Relaxed structures from a DFT study of gaseous IrCp(C2Me2); name: (2-butyne)(cyclopentadienyl)iridium

They can include metastable forms and fragments. An ion may have rearranged or come apart. Learned potentials proposed many of the starting structures.

The neutral form of IrCp(C2Me2) (9 C, 11 H and 1 Ir atoms, singlet), relaxed in ωB97X-D3(BJ):
21
pbc="F F F"
Ir -0.168 0.035 -0.366
C -1.712 1.075 -1.61
C -1.908 -0.358 -1.605
C -0.797 -0.98 -2.256
C 0.147 0.054 -2.524
C -0.442 1.328 -2.168
H -2.405 1.814 -1.212
H -2.793 -0.869 -1.228
H -0.669 -2.043 -2.448
H 1.128 -0.078 -2.978
H 0.033 2.301 -2.284
C 0.664 1.536 2.454
C 0.471 0.511 1.393
C 0.702 -0.789 1.143
C 1.293 -2.002 1.771
H 1.277 2.365 2.067
H -0.307 1.968 2.74
H 1.15 1.128 3.355
H 0.544 -2.808 1.81
H 1.665 -1.813 2.791
H 2.126 -2.374 1.154

The cation of IrCp(C2Me2) (9 C, 11 H and 1 Ir atoms, charge +1, doublet), relaxed in ωB97X-D3(BJ):
21
pbc="F F F"
Ir 0.142 0.272 -0.451
C -1.128 -1.062 -1.66
C -0.027 -0.567 -2.458
C -0.184 0.842 -2.607
C -1.28 1.245 -1.79
C -1.901 0.055 -1.249
H -1.304 -2.106 -1.402
H 0.751 -1.18 -2.913
H 0.491 1.508 -3.147
H -1.634 2.265 -1.643
H -2.785 0.035 -0.612
C -0.622 -1.292 2.299
C 0.15 -0.412 1.396
C 1.181 0.372 1.209
C 2.407 1.027 1.734
H -1.554 -1.648 1.843
H -0.001 -2.161 2.568
H -0.854 -0.751 3.23
H 3.117 0.251 2.061
H 2.141 1.641 2.608
H 2.893 1.664 0.984

The anion of IrCp(C2Me2) (9 C, 11 H and 1 Ir atoms, charge -1, doublet), relaxed in ωB97X-D3(BJ):
21
pbc="F F F"
Ir -0.163 0.038 -0.349
C -1.751 1.059 -1.683
C -1.971 -0.353 -1.737
C -0.809 -0.961 -2.312
C 0.113 0.083 -2.649
C -0.464 1.328 -2.248
H -2.45 1.802 -1.3
H -2.864 -0.876 -1.391
H -0.672 -2.024 -2.511
H 1.088 -0.049 -3.118
H -0.01 2.312 -2.367
C 0.699 1.513 2.543
C 0.502 0.494 1.469
C 0.732 -0.784 1.224
C 1.327 -1.993 1.867
H 1.311 2.356 2.176
H -0.269 1.943 2.857
H 1.196 1.096 3.443
H 0.581 -2.805 1.941
H 1.713 -1.789 2.885
H 2.16 -2.389 1.259

The neutral form of Ir(C2Me2) (4 C, 6 H and 1 Ir atoms, doublet), relaxed in ωB97X-D3(BJ):
11
pbc="F F F"
Ir -1.288 -0.15 1.91
C -1.174 -0.952 -1.194
C -0.751 -0.369 0.1
C 0.164 0.301 0.77
C 1.476 0.988 0.746
H -1.314 -2.03 -1.093
H -2.127 -0.522 -1.508
H -0.43 -0.765 -1.974
H 2.164 0.508 1.445
H 1.363 2.029 1.055
H 1.917 0.963 -0.255

The cation of Ir(C2Me2) (4 C, 6 H and 1 Ir atoms, charge +1, singlet), relaxed in ωB97X-D3(BJ):
11
pbc="F F F"
Ir -1.722 0.036 1.484
C -0.16 1.806 -0.616
C -0.558 0.665 0.21
C -0.303 -0.646 0.537
C 0.544 -1.813 0.288
H -0.244 1.518 -1.67
H -0.77 2.686 -0.423
H 0.895 2.03 -0.424
H 0.262 -2.664 0.905
H 1.587 -1.539 0.481
H 0.469 -2.079 -0.772

The anion of Ir(C2Me2) (4 C, 6 H and 1 Ir atoms, charge -1, triplet), relaxed in ωB97X-D3(BJ):
11
pbc="F F F"
Ir -2.281 -0.437 -0.549
C -0.066 -0.478 1.841
C -0.653 -0.288 0.489
C -0.425 0.076 -0.75
C 0.588 0.572 -1.718
H -0.769 -0.99 2.504
H 0.858 -1.067 1.797
H 0.18 0.49 2.295
H 1.505 -0.029 -1.68
H 0.863 1.609 -1.492
H 0.199 0.543 -2.739
